Relaxed structures from a DFT study of a regular Al-O bond near the interface of amorphous Al2O3 on amorphous SiO2

They can include metastable forms and reference structures, such as a clean host or a free molecule. Learned potentials proposed many of the starting structures, and made any amorphous part.

A reaction's end (Al52H2O149Si35), relaxed in r2SCAN:
238
Lattice="11 0 0 0 11 0 0 0 24.3453" pbc="T T T"
Al 2.406 8.444 0.038
Al 5.38 1.019 0.124
Al 2.507 2.916 0.121
O 2.893 6.371 0.2
O 1.046 1.966 0.345
Si 7.162 7.445 0.256
O 4.212 8.736 0.345
Si 8.921 5.18 0.406
O 4.078 2.154 0.486
O 2.399 10.336 0.537
Al 6.015 4.837 0.568
Al 0.884 0.225 0.734
Al 10.526 2.831 0.837
O 7.668 4.367 1.118
O 9.444 1.56 1.168
O 6.098 6.562 1.177
Al 9.895 7.78 1.255
O 8.136 8.336 1.255
O 9.558 6.061 1.646
Al 3.835 10.066 1.567
O 5.171 0.208 1.733
O 2.652 3.693 1.749
O 1.918 8.053 1.707
Al 2.412 6.366 1.938
O 5.454 4.088 2.036
Al 4.183 2.941 2.162
O 10.933 3.566 2.391
O 0.632 10.871 2.486
Al 8.514 1.295 2.562
O 10.583 8.515 2.635
Al 7.464 9.107 2.84
O 7.517 10.853 2.815
O 1.205 5.563 2.915
Al 5.454 6.806 2.911
Al 1.294 9.207 2.929
Al 7.138 4.11 2.977
Al 10.33 5.168 2.986
O 5.859 8.479 2.956
O 7.087 2.279 3.111
O 3.068 9.965 3.13
Al 1.543 3.731 3.17
O 3.716 6.461 3.189
Al 5.945 0.858 3.275
O 4.422 1.983 3.623
O 8.761 4.407 3.664
Al 0.325 0.888 3.885
O 9.624 1.41 3.94
O 1.633 2.049 3.901
O 6.322 5.573 3.902
O 8.459 8.427 4.098
O 10.182 6.272 4.33
O 2.841 4.101 4.389
Al 10.278 8 4.378
O 1.018 8.625 4.604
Al 3.841 10.322 4.652
O 5.542 10.851 4.731
Al 3.053 5.789 4.794
Al 3.142 2.361 4.957
Al 9.149 5.162 5.34
Al 9.472 2.388 5.402
O 10.864 3.426 5.428
O 3.582 8.794 5.435
O 0.196 10.966 5.445
O 2.984 0.576 5.569
Al 6.235 5.878 5.708
Al 7.906 8.145 5.768
O 8.323 3.565 5.998
O 4.383 5.848 5.971
O 7.978 6.326 5.973
O 1.942 6.566 6.002
O 6.127 7.699 5.978
Al 1.975 8.362 6.102
O 9.842 8.346 6.217
O 7.909 9.956 6.218
Al 6.377 10.816 6.323
Al 9.652 10.43 6.45
Al 1.567 0.241 6.553
O 9.43 1.249 6.729
O 3.445 2.977 6.668
O 10.25 5.539 6.728
Al 4.61 8.163 6.699
O 6.488 1.444 6.93
O 6.088 4.433 6.85
Al 0.04 4.061 7.038
Al 7.139 3.058 7.16
Al 4.393 4.416 7.318
O 5.398 9.692 7.346
O 1.705 9.706 7.357
O 1.205 1.564 7.646
Al 9.943 6.986 7.64
O 1.58 4.421 7.709
Al 2.131 6.182 7.803
O 3.191 7.897 7.807
H 5.843 1.118 8.188
Al 2.386 2.893 8.204
O 10.039 10.526 8.197
Al 10.477 1.349 8.309
O 10.169 3.154 8.342
O 0.574 7.023 8.45
O 3.657 5.538 8.544
O 8.801 8.13 8.562
O 8.845 5.694 8.793
O 4.513 3.282 8.872
O 7.418 3.371 8.947
Al 2.611 9.321 8.968
Al 5.818 9.301 9.028
O 5.409 1.051 9.13
H 4.844 1.944 9.059
Al 8.896 9.731 9.251
Al 9.056 4.051 9.359
Al 7.859 6.941 9.43
O 7.201 10.305 9.415
O 6.227 7.635 9.476
O 4.28 9.506 9.746
O 1.933 2.805 9.927
Al 5.912 3.7 9.87
O 2.355 10.901 9.918
O 10.827 1.082 10.143
Al 0.727 6.956 10.235
O 1.753 5.519 10.347
Al 6.677 0.809 10.439
Al 3.65 5.403 10.359
O 1.944 8.264 10.37
O 5.543 5.241 10.547
Al 1.581 1.274 10.765
O 8.319 1.282 10.776
O 9.487 9.911 10.848
O 9.77 4.117 10.946
O 10.315 7.277 11.136
Al 3.818 10.587 11.1
Si 9.656 0.465 11.165
O 5.976 2.503 11.158
O 7.796 6.738 11.161
Al 5.878 6.906 11.239
O 4.019 6.965 11.218
Al 1.474 3.968 11.325
O 3.304 4.147 11.749
O 5.64 10.966 11.671
Si 2.877 8.017 11.757
O 3.056 0.975 11.989
Si 9.094 7.087 12.149
O 0.916 2.346 12.176
O 3.431 9.379 12.298
O 7.589 4.06 12.383
Si 9.191 4.305 12.451
O 10.111 0.664 12.697
Si 6.434 3.011 12.661
O 0.863 4.831 12.737
O 1.902 7.26 12.774
O 6.037 7.735 12.77
O 9.328 5.783 13.064
O 8.611 8.256 13.145
Si 6.006 0.226 13.284
Si 10.771 2.012 13.319
O 6.84 1.625 13.392
O 5.284 3.841 13.435
Si 3.676 3.992 13.351
O 9.719 3.198 13.466
Si 3.188 1.059 13.624
Si 1.595 5.914 13.639
Si 7.1 8.42 13.755
O 6.86 10.03 13.876
O 3.066 2.633 13.997
O 4.623 0.467 14.055
O 3.043 5.271 14.122
O 2.106 0.171 14.415
O 0.159 1.728 14.849
O 0.659 6.398 14.836
O 7.039 7.829 15.257
Si 1.078 0.628 15.581
O 0.247 10.396 16.168
Si 10.962 6.545 16.26
O 9.774 5.465 16.489
O 10.331 8.022 16.473
O 1.883 1.324 16.775
Si 6.846 7.895 16.856
O 5.381 7.303 17.222
Si 10.674 9.377 17.282
O 7.052 9.47 17.324
O 1.113 6.307 17.356
O 8.132 1.234 17.612
O 7.788 6.792 17.578
O 1.688 3.746 17.672
Si 8.815 5.57 17.799
O 3.16 8.287 17.89
O 8.157 4.07 17.991
O 9.42 10.017 18.05
Si 1.875 2.213 18.103
Si 7.942 10.636 18.088
Si 1.846 5.23 18.285
O 3.41 5.672 18.288
Si 4.2 7.103 18.278
O 0.698 9.041 18.472
Si 7.991 2.564 18.604
O 3.296 2.022 18.862
O 9.728 6.101 19.039
Si 2.208 9.001 18.975
O 0.744 1.659 19.155
O 6.506 2.33 19.244
O 2.704 10.502 19.187
O 7.282 10.814 19.571
O 1.093 5.2 19.73
O 4.712 7.282 19.824
Si 3.337 0.782 19.908
O 9.05 2.455 19.853
Si 6.335 0.999 20.175
O 4.837 0.447 20.273
Si 10.664 5.734 20.314
O 2.342 8.143 20.345
Si 0.783 1.382 20.772
O 9.696 4.713 21.11
Si 3.675 7.545 21.053
O 2.356 1.161 21.166
Si 9.611 3.134 21.23
O 10.887 0.149 21.282
O 0.029 6.81 21.428
O 0.137 2.658 21.512
O 6.654 1.412 21.674
O 3.374 6.222 21.916
O 4.342 8.644 22.033
O 9.942 8.957 22.119
O 8.675 2.761 22.486
Si 10.076 10.499 22.542
Si 0.05 7.88 22.623
O 8.612 0.144 22.76
Si 7.741 1.495 22.849
O 1.557 8.388 22.906
O 2.505 4.092 23.243
Si 3.438 5.393 23.3
Si 5.083 9.17 23.337
O 5.16 10.743 23.355
O 6.498 8.394 23.518
O 4.974 4.945 23.588
O 8.038 6.268 23.874
O 10.824 10.524 23.956
O 10.553 7.394 24.084
O 6.907 1.752 24.206
O 10.036 4.207 24.215

A reaction's end (Al52H2O149Si35), relaxed in r2SCAN:
238
Lattice="11 0 0 0 11 0 0 0 24.3453" pbc="T T T"
Al 2.405 8.506 0.002
Al 5.396 1.042 0.113
Al 2.534 2.944 0.101
O 2.9 6.402 0.147
Si 7.198 7.481 0.242
O 1.068 2.003 0.339
O 4.217 8.767 0.318
Si 8.956 5.216 0.389
O 4.096 2.175 0.477
O 2.409 10.381 0.514
Al 6.048 4.863 0.556
Al 0.892 0.267 0.739
Al 10.555 2.873 0.831
O 7.706 4.405 1.109
O 6.128 6.594 1.146
O 9.475 1.606 1.178
Al 9.932 7.813 1.231
O 8.173 8.366 1.244
Al 3.852 10.106 1.54
O 9.6 6.093 1.63
O 5.2 0.233 1.72
O 2.687 3.745 1.718
O 1.927 8.094 1.671
Al 2.435 6.406 1.879
O 5.49 4.115 2.024
Al 4.211 2.976 2.146
O 10.972 3.626 2.374
O 0.635 10.911 2.485
Al 8.547 1.335 2.574
O 10.607 8.538 2.622
Al 7.502 9.143 2.834
O 7.55 10.89 2.806
O 1.263 5.615 2.927
Al 5.494 6.84 2.875
O 5.899 8.512 2.933
Al 1.311 9.25 2.91
Al 7.186 4.146 2.963
Al 10.364 5.216 2.982
O 7.116 2.318 3.103
Al 1.582 3.759 3.139
O 3.752 6.499 3.102
O 3.079 10.022 3.098
Al 5.977 0.894 3.265
O 4.445 2.014 3.607
O 8.811 4.436 3.668
Al 0.347 0.937 3.891
O 1.674 2.077 3.852
O 6.397 5.625 3.857
O 9.642 1.454 3.959
O 8.49 8.472 4.105
O 10.214 6.311 4.329
O 2.852 4.131 4.371
Al 10.306 8.043 4.376
O 1.031 8.702 4.594
Al 3.856 10.406 4.615
Al 3.036 5.846 4.679
O 5.568 10.893 4.722
Al 3.169 2.407 4.952
Al 9.182 5.192 5.344
O 3.605 8.868 5.371
O 0.211 0.036 5.461
Al 9.509 2.39 5.455
O 10.954 3.341 5.505
O 2.992 0.632 5.562
Al 6.263 5.916 5.664
O 4.414 5.857 5.784
Al 7.939 8.184 5.777
O 1.966 6.643 5.926
O 8.371 3.602 6.016
O 8.015 6.357 5.981
O 6.152 7.725 5.977
Al 2.011 8.46 6.089
O 9.874 8.364 6.226
O 7.932 9.991 6.239
Al 6.4 10.884 6.332
Al 9.683 10.453 6.478
Al 1.58 0.33 6.568
Al 4.627 8.251 6.636
O 3.508 3.005 6.668
O 10.338 5.525 6.699
O 9.442 1.261 6.788
O 6.082 4.479 6.827
O 6.481 1.512 6.893
Al 7.138 3.104 7.143
Al 0.095 4.031 7.094
Al 4.36 4.531 7.166
O 5.428 9.732 7.329
O 1.667 9.791 7.362
Al 9.975 6.947 7.639
O 1.251 1.613 7.721
Al 2.112 6.225 7.675
O 3.177 8.057 7.713
O 1.648 4.442 7.751
O 10.062 10.527 8.232
Al 2.508 2.936 8.317
O 3.749 5.829 8.252
H 5.829 1.382 8.389
Al 10.502 1.366 8.356
O 10.186 3.169 8.407
O 0.618 6.968 8.469
O 8.839 8.093 8.56
O 8.889 5.664 8.73
O 7.357 3.371 8.933
O 4.14 3.627 9.038
Al 5.815 9.228 8.987
Al 2.602 9.354 8.959
Al 8.934 9.684 9.251
O 5.63 1.486 9.36
Al 8.97 4.028 9.355
Al 7.863 6.881 9.361
O 6.242 7.579 9.437
O 7.206 10.221 9.39
O 4.302 9.621 9.69
Al 5.749 3.353 9.856
O 1.928 2.724 10.033
Al 3.847 5.392 9.958
O 2.282 10.838 10.026
O 10.757 1.081 10.208
Al 0.86 6.825 10.241
Al 6.714 0.602 10.424
O 5.622 5.112 10.417
O 1.984 5.4 10.357
O 2.043 8.165 10.354
Al 1.509 1.211 10.856
O 8.226 1.24 10.93
O 9.447 9.889 10.871
O 9.498 4.029 10.996
O 7.873 6.671 11.092
O 4.126 6.857 11.092
Al 3.796 10.562 11.138
Si 9.599 0.437 11.229
Al 5.958 6.74 11.207
O 10.441 7.156 11.151
Al 1.578 3.893 11.38
O 5.552 2.701 11.511
H 4.038 3.232 11.72
Si 3.015 7.892 11.708
O 5.612 10.975 11.686
O 2.985 0.867 12.134
O 3.328 3.829 12.114
Si 9.162 7.002 12.106
O 0.897 2.317 12.254
O 3.551 9.257 12.263
Si 9.038 4.236 12.521
O 10.098 0.614 12.749
O 7.437 4.067 12.674
O 0.877 4.836 12.673
O 6.104 7.59 12.738
O 2.111 7.137 12.795
Si 6.271 3.029 12.928
O 9.313 5.721 13.065
O 8.668 8.193 13.077
Si 5.988 0.162 13.308
Si 10.735 1.977 13.367
O 6.74 1.589 13.519
O 9.674 3.152 13.507
Si 1.556 5.882 13.653
Si 7.156 8.34 13.692
Si 3.149 0.855 13.769
Si 3.593 3.812 13.798
O 6.902 9.954 13.773
O 5.197 3.782 13.908
O 4.6 0.253 14.114
O 3.029 2.395 14.309
O 2.84 5.102 14.372
O 2.049 10.983 14.55
O 0.537 6.479 14.729
O 0.156 1.688 14.886
O 7.099 7.804 15.217
Si 1.018 0.572 15.66
Si 10.913 6.55 16.201
O 0.122 10.402 16.266
O 9.75 5.447 16.446
O 10.271 8.006 16.504
O 1.823 1.284 16.844
Si 6.86 7.886 16.808
O 5.368 7.351 17.148
O 1.127 6.29 17.221
O 7.081 9.457 17.284
Si 10.625 9.33 17.36
O 8.171 1.192 17.642
O 1.729 3.76 17.64
O 7.747 6.749 17.553
Si 8.803 5.55 17.766
O 3.189 8.376 17.897
O 8.172 4.04 17.98
Si 1.867 2.237 18.124
Si 7.938 10.599 18.117
Si 1.859 5.266 18.21
O 3.412 5.737 18.221
Si 4.213 7.16 18.235
O 9.396 9.937 18.193
O 0.699 8.966 18.493
Si 8.004 2.54 18.609
O 3.297 2.029 18.861
O 9.728 6.117 18.982
Si 2.207 9.02 19.001
O 0.738 1.765 19.213
O 6.508 2.306 19.225
O 2.607 10.542 19.264
O 7.228 10.779 19.573
O 1.107 5.272 19.657
O 4.755 7.299 19.777
Si 3.314 0.815 19.936
O 9.046 2.459 19.872
Si 6.312 0.988 20.17
O 4.811 0.442 20.273
Si 10.677 5.785 20.258
O 2.386 8.134 20.342
Si 0.79 1.434 20.819
Si 3.733 7.547 21.023
O 9.74 4.747 21.061
O 2.372 1.259 21.201
Si 9.589 3.18 21.235
O 10.965 0.139 21.291
O 0.019 6.877 21.366
O 0.079 2.65 21.6
O 6.641 1.408 21.664
O 3.432 6.221 21.877
O 4.393 8.648 22.008
O 9.921 8.999 22.137
O 8.579 2.895 22.458
Si 10.106 10.541 22.547
Si 0.049 7.917 22.593
O 8.678 0.269 22.724
Si 7.734 1.567 22.826
O 1.554 8.437 22.87
O 2.534 4.108 23.211
Si 3.467 5.41 23.273
Si 5.105 9.195 23.32
O 5.164 10.769 23.341
O 6.53 8.441 23.515
O 4.999 4.96 23.581
O 8.073 6.304 23.857
O 10.828 10.546 23.975
O 10.579 7.404 24.055
O 6.915 1.79 24.195
O 10.064 4.236 24.192

A reaction's end (Al52H2O149Si35), relaxed in HSE06:
238
Lattice="11 0 0 0 11 0 0 0 24.3453" pbc="T T T"
Al 5.38 1.019 0.123
Al 2.505 2.911 0.136
Al 2.392 8.439 0.053
O 2.89 6.363 0.218
Si 7.152 7.438 0.278
O 1.042 1.966 0.36
Si 8.904 5.17 0.42
O 4.194 8.74 0.356
O 4.078 2.151 0.495
Al 6.003 4.839 0.586
O 2.375 10.328 0.55
Al 0.865 0.226 0.745
Al 10.52 2.823 0.854
O 7.652 4.367 1.136
O 9.453 1.545 1.194
O 6.086 6.559 1.194
Al 9.885 7.77 1.264
O 8.127 8.322 1.275
O 9.563 6.049 1.645
Al 3.818 10.078 1.566
O 5.163 0.211 1.735
O 1.912 8.043 1.72
O 2.649 3.677 1.764
O 5.447 4.079 2.048
Al 2.411 6.361 1.954
Al 4.18 2.93 2.172
O 10.932 3.563 2.4
O 0.625 10.868 2.497
Al 8.508 1.288 2.576
O 10.579 8.508 2.638
O 7.506 10.849 2.822
O 1.205 5.552 2.925
Al 5.45 6.798 2.928
Al 7.459 9.103 2.854
Al 1.288 9.204 2.934
Al 7.129 4.105 2.986
Al 10.328 5.159 2.993
O 5.863 8.466 2.976
O 7.081 2.273 3.116
O 3.064 9.966 3.134
Al 1.539 3.726 3.181
O 3.713 6.452 3.203
Al 5.938 0.854 3.279
O 4.413 1.974 3.633
O 8.753 4.402 3.668
Al 0.316 0.885 3.895
O 1.62 2.047 3.919
O 6.316 5.564 3.91
O 9.617 1.404 3.953
O 8.461 8.437 4.109
O 10.171 6.272 4.324
O 2.836 4.09 4.401
Al 10.273 7.998 4.383
O 1.012 8.623 4.609
Al 3.835 10.329 4.654
O 5.535 10.855 4.74
Al 3.058 5.775 4.805
Al 3.132 2.356 4.967
Al 9.139 5.165 5.338
Al 9.465 2.398 5.401
O 10.849 3.445 5.42
O 3.582 8.803 5.441
O 0.187 10.959 5.45
O 2.973 0.575 5.574
Al 6.228 5.873 5.715
Al 7.904 8.143 5.774
O 8.322 3.57 6.004
O 4.382 5.83 5.978
O 7.968 6.327 5.967
O 1.95 6.567 6.003
O 6.122 7.692 5.995
Al 1.979 8.361 6.102
O 9.835 8.344 6.221
O 7.904 9.956 6.22
Al 6.378 10.821 6.328
Al 9.643 10.438 6.447
Al 1.557 0.231 6.555
O 9.428 1.256 6.723
O 3.433 2.971 6.685
O 10.239 5.553 6.723
Al 4.611 8.177 6.703
O 6.088 4.426 6.844
O 6.498 1.444 6.931
Al 0.02 4.074 7.029
Al 7.139 3.058 7.164
Al 4.4 4.399 7.332
O 1.711 9.699 7.359
O 5.405 9.695 7.352
O 1.191 1.56 7.638
Al 9.945 6.993 7.646
O 1.56 4.426 7.698
Al 2.133 6.178 7.8
O 3.199 7.893 7.809
H 5.848 1.113 8.209
Al 2.345 2.896 8.184
O 10.028 10.538 8.19
Al 10.467 1.355 8.298
O 10.169 3.161 8.338
O 3.645 5.518 8.545
O 0.579 7.017 8.453
O 8.807 8.138 8.565
O 8.861 5.712 8.798
O 4.567 3.287 8.87
O 7.435 3.388 8.943
Al 2.616 9.314 8.968
Al 5.823 9.303 9.033
O 5.417 1.066 9.138
H 4.871 1.978 9.054
Al 8.893 9.74 9.247
Al 9.064 4.066 9.354
Al 7.875 6.953 9.442
O 7.201 10.306 9.421
O 6.243 7.643 9.489
O 4.282 9.507 9.742
O 1.953 2.802 9.917
Al 5.943 3.71 9.879
O 2.356 10.892 9.919
O 10.834 1.085 10.128
Al 0.734 6.949 10.239
Al 6.681 0.812 10.441
Al 3.66 5.399 10.357
O 1.76 5.512 10.35
O 1.951 8.256 10.369
O 5.552 5.247 10.546
Al 1.587 1.271 10.751
O 8.328 1.274 10.757
O 9.5 9.915 10.835
O 9.745 4.122 10.948
Si 9.665 0.467 11.148
O 10.322 7.278 11.14
Al 3.815 10.582 11.096
O 6.007 2.513 11.165
O 7.807 6.734 11.166
Al 5.886 6.905 11.235
O 4.027 6.961 11.21
Al 1.5 3.963 11.327
O 3.321 4.145 11.748
Si 2.886 8.009 11.75
O 5.639 10.974 11.669
O 3.053 0.964 11.988
O 0.924 2.345 12.157
Si 9.103 7.084 12.152
O 3.436 9.37 12.29
O 7.593 4.065 12.431
Si 9.193 4.306 12.457
O 10.119 0.668 12.676
Si 6.444 3.007 12.677
O 0.884 4.822 12.735
O 1.918 7.25 12.769
O 6.04 7.729 12.763
O 9.345 5.783 13.063
O 8.609 8.247 13.148
Si 6.007 0.221 13.28
Si 10.781 2.01 13.301
O 6.843 1.615 13.396
O 5.286 3.826 13.445
Si 3.683 3.986 13.351
O 9.739 3.199 13.459
Si 3.193 1.052 13.619
Si 1.611 5.908 13.635
Si 7.096 8.413 13.75
O 6.857 10.021 13.863
O 3.069 2.626 13.985
O 4.627 0.464 14.05
O 3.055 5.263 14.121
O 2.12 0.167 14.42
O 0.163 1.711 14.827
O 0.675 6.395 14.829
O 7.017 7.825 15.249
Si 1.084 0.627 15.574
Si 10.975 6.546 16.249
O 0.27 10.392 16.169
O 9.787 5.468 16.479
O 10.349 8.024 16.46
O 1.871 1.347 16.762
Si 6.845 7.893 16.848
O 5.385 7.314 17.241
O 1.124 6.311 17.342
Si 10.69 9.373 17.275
O 7.069 9.465 17.304
O 8.134 1.231 17.587
O 7.788 6.783 17.551
O 1.696 3.76 17.679
Si 8.816 5.567 17.778
O 3.177 8.304 17.916
O 8.158 4.066 17.959
O 9.432 10.022 18.028
Si 1.879 2.225 18.092
Si 7.952 10.634 18.063
Si 1.849 5.245 18.284
O 3.411 5.686 18.294
Si 4.206 7.11 18.295
O 0.705 9.03 18.469
Si 7.994 2.563 18.575
O 3.304 2.022 18.833
O 9.717 6.1 19.023
Si 2.209 9.006 18.99
O 0.757 1.678 19.151
O 6.514 2.327 19.221
O 2.674 10.514 19.205
O 7.285 10.812 19.539
O 1.086 5.229 19.721
O 9.054 2.464 19.819
O 4.714 7.27 19.843
Si 3.336 0.796 19.891
Si 6.335 0.992 20.141
O 4.837 0.442 20.227
Si 10.652 5.747 20.301
O 2.353 8.15 20.359
Si 0.796 1.4 20.764
O 9.694 4.715 21.087
Si 3.677 7.537 21.067
O 2.374 1.206 21.151
Si 9.599 3.139 21.2
O 10.929 0.152 21.279
O 0.001 6.819 21.423
O 0.118 2.658 21.5
O 6.642 1.382 21.646
O 3.373 6.219 21.934
O 4.347 8.63 22.05
O 9.951 8.976 22.105
O 8.638 2.779 22.439
Si 10.095 10.515 22.527
Si 0.031 7.882 22.624
O 8.638 0.173 22.725
Si 7.732 1.498 22.812
O 1.541 8.365 22.926
O 2.506 4.089 23.263
Si 3.434 5.39 23.318
Si 5.074 9.166 23.354
O 5.14 10.737 23.37
O 4.968 4.944 23.605
O 6.489 8.396 23.55
O 8.017 6.257 23.895
O 10.825 10.538 23.947
O 10.512 7.406 24.077
O 6.905 1.74 24.173
O 10.002 4.183 24.227

A reaction's end (Al52H2O149Si35), relaxed in HSE06:
238
Lattice="11 0 0 0 11 0 0 0 24.3453" pbc="T T T"
Al 2.38 8.469 0.014
Al 5.375 1.036 0.111
Al 2.516 2.941 0.122
O 2.895 6.379 0.17
Si 7.138 7.434 0.246
O 4.183 8.759 0.325
O 1.055 1.995 0.366
Si 8.91 5.177 0.403
O 4.075 2.167 0.492
Al 6.018 4.83 0.582
O 2.365 10.341 0.575
Al 0.862 0.264 0.767
Al 10.53 2.839 0.862
O 7.671 4.379 1.146
O 9.475 1.56 1.223
O 6.079 6.56 1.17
Al 9.865 7.788 1.198
O 8.108 8.326 1.237
O 9.574 6.065 1.622
Al 3.833 10.078 1.567
O 5.166 0.23 1.722
O 2.673 3.731 1.744
O 1.896 8.043 1.672
Al 2.417 6.364 1.901
O 5.467 4.093 2.061
Al 4.189 2.949 2.166
O 10.947 3.581 2.407
O 0.625 10.906 2.517
Al 8.541 1.284 2.608
O 10.547 8.548 2.563
Al 7.444 9.114 2.826
Al 1.276 9.236 2.847
O 7.516 10.858 2.79
O 1.224 5.574 2.912
Al 5.468 6.805 2.904
O 5.841 8.486 2.94
Al 7.162 4.123 2.99
Al 10.345 5.184 2.97
O 7.116 2.289 3.122
O 3.723 6.465 3.146
O 3.082 9.958 3.139
Al 1.561 3.727 3.162
Al 5.955 0.884 3.258
O 4.429 2.006 3.629
O 8.79 4.41 3.684
Al 0.358 0.917 3.948
O 1.69 2.041 3.863
O 6.391 5.62 3.896
O 9.625 1.361 4.008
O 8.432 8.402 4.068
O 10.197 6.284 4.313
Al 10.234 8.014 4.302
O 2.79 4.111 4.421
O 0.991 8.602 4.482
Al 3.87 10.376 4.647
Al 3.072 5.798 4.735
O 5.573 10.893 4.708
Al 3.158 2.384 4.994
Al 9.16 5.188 5.335
Al 9.463 2.327 5.482
O 10.953 3.196 5.519
O 3.56 8.847 5.489
O 0.282 10.934 5.483
O 2.997 0.586 5.602
Al 6.252 5.94 5.717
O 4.43 5.779 5.803
Al 7.948 8.2 5.778
Al 1.898 8.384 5.931
O 8.031 6.37 6.012
O 2.018 6.633 6.046
O 6.154 7.748 6.036
O 8.414 3.614 6.064
O 7.997 10.023 6.12
O 9.89 8.355 6.155
Al 6.521 0.004 6.282
Al 9.73 10.4 6.452
Al 1.623 0.185 6.624
O 3.528 2.996 6.698
O 10.38 5.456 6.67
Al 4.731 8.486 6.713
O 9.481 1.194 6.807
O 6.543 1.62 6.828
O 6.101 4.557 6.92
Al 10.993 3.892 7.095
Al 7.151 3.183 7.192
Al 4.36 4.564 7.248
O 1.768 9.537 7.343
O 5.56 9.946 7.257
Al 9.949 6.856 7.628
O 1.551 4.249 7.746
Al 1.898 5.958 7.725
O 1.299 1.459 7.772
O 10.195 10.431 8.182
Al 2.542 2.852 8.324
O 3.563 5.884 8.268
O 4.001 8.501 8.329
Al 10.532 1.274 8.374
H 5.764 1.474 8.527
O 10.156 3.074 8.458
O 0.589 6.931 8.466
O 8.886 8.027 8.5
O 8.956 5.632 8.762
Al 5.767 9.17 8.898
O 7.368 3.443 8.959
O 4.178 3.688 9.015
Al 2.576 9.322 8.988
Al 9.019 9.616 9.194
O 7.343 10.112 9.164
Al 8.981 3.998 9.413
Al 7.918 6.865 9.392
O 6.309 7.56 9.445
O 5.707 1.603 9.493
Al 5.796 3.434 9.905
O 1.978 2.673 10.028
Al 3.791 5.358 10.038
O 2.517 10.805 9.992
O 5.104 10.145 10.107
O 10.802 0.985 10.21
Al 6.608 0.268 10.328
O 1.899 5.391 10.283
Al 0.832 6.829 10.262
O 2.025 8.189 10.32
O 5.613 5.157 10.44
O 8.147 1.014 10.838
O 9.538 9.803 10.821
Al 1.567 1.176 10.861
O 9.369 4.023 11.073
O 7.884 6.676 11.126
O 4.099 6.885 11.082
O 10.411 7.217 11.125
Si 9.57 0.358 11.19
Al 5.95 6.82 11.165
Al 3.936 10.645 11.27
Al 1.649 3.89 11.396
H 5.591 1.873 11.699
O 5.808 2.851 11.657
Si 2.991 7.908 11.691
O 5.646 0.418 11.954
O 3.33 4.052 12.001
Si 9.157 7.084 12.117
O 2.974 0.858 12.172
O 0.891 2.297 12.228
O 3.567 9.258 12.228
Si 9.079 4.335 12.615
O 0.806 4.855 12.615
O 10.017 0.646 12.71
O 1.998 7.173 12.7
O 6.092 7.769 12.65
O 7.493 4.28 12.965
O 9.397 5.832 13.09
O 8.636 8.282 13.071
Si 6.332 3.258 13.196
Si 10.713 1.978 13.328
O 9.718 3.202 13.536
Si 6.037 0.379 13.551
Si 3.553 3.969 13.605
Si 1.487 5.907 13.595
Si 7.12 8.461 13.665
Si 3.157 0.976 13.809
O 6.734 1.823 13.846
O 6.912 10.088 13.844
O 5.138 4.012 13.951
O 3.031 2.539 14.19
O 4.595 0.389 14.264
O 2.773 5.193 14.322
O 2.08 0.065 14.572
O 0.497 6.535 14.687
O 0.1 1.643 14.847
O 7.005 7.861 15.164
Si 0.998 0.591 15.652
Si 10.89 6.575 16.162
O 0.166 10.379 16.256
O 9.736 5.463 16.413
O 10.243 8.02 16.501
O 1.754 1.348 16.834
Si 6.82 7.918 16.761
O 1.109 6.315 17.173
O 5.337 7.405 17.157
O 7.077 9.482 17.236
Si 10.618 9.338 17.35
O 7.71 6.761 17.464
O 8.132 1.22 17.601
O 1.706 3.802 17.656
Si 8.761 5.569 17.71
O 8.123 4.061 17.922
O 3.173 8.428 17.93
Si 1.834 2.279 18.12
O 9.387 9.986 18.149
Si 7.921 10.625 18.07
Si 1.828 5.315 18.188
O 3.377 5.787 18.218
Si 4.188 7.2 18.243
O 0.667 8.965 18.506
Si 7.967 2.567 18.565
O 3.269 2.038 18.831
O 9.655 6.133 18.948
Si 2.169 9.04 19.029
O 0.719 1.809 19.22
O 6.484 2.323 19.204
O 2.536 10.566 19.311
O 7.196 10.792 19.517
O 1.056 5.347 19.622
O 9.019 2.504 19.818
O 4.728 7.305 19.788
Si 3.279 0.846 19.924
Si 6.283 0.991 20.125
O 4.779 0.458 20.23
Si 10.618 5.829 20.217
O 2.362 8.14 20.359
Si 0.775 1.478 20.819
O 9.713 4.777 21.033
Si 3.706 7.543 21.031
O 2.362 1.332 21.193
Si 9.541 3.212 21.191
O 10.99 0.166 21.307
O 10.941 6.929 21.322
O 6.617 1.364 21.629
O 0.017 2.671 21.588
O 3.426 6.218 21.898
O 4.347 8.648 22.021
O 9.896 9.049 22.132
O 8.498 2.941 22.39
Si 10.108 10.582 22.547
Si 10.987 7.928 22.578
O 8.7 0.339 22.72
Si 7.699 1.593 22.783
O 1.498 8.4 22.905
O 2.515 4.101 23.232
Si 3.455 5.396 23.287
Si 5.072 9.178 23.328
O 5.151 10.748 23.359
O 6.478 8.39 23.515
O 4.978 4.931 23.603
O 8.003 6.245 23.875
O 10.47 7.384 24.01
O 10.82 10.559 23.978
O 6.876 1.804 24.151
O 10.007 4.182 24.22
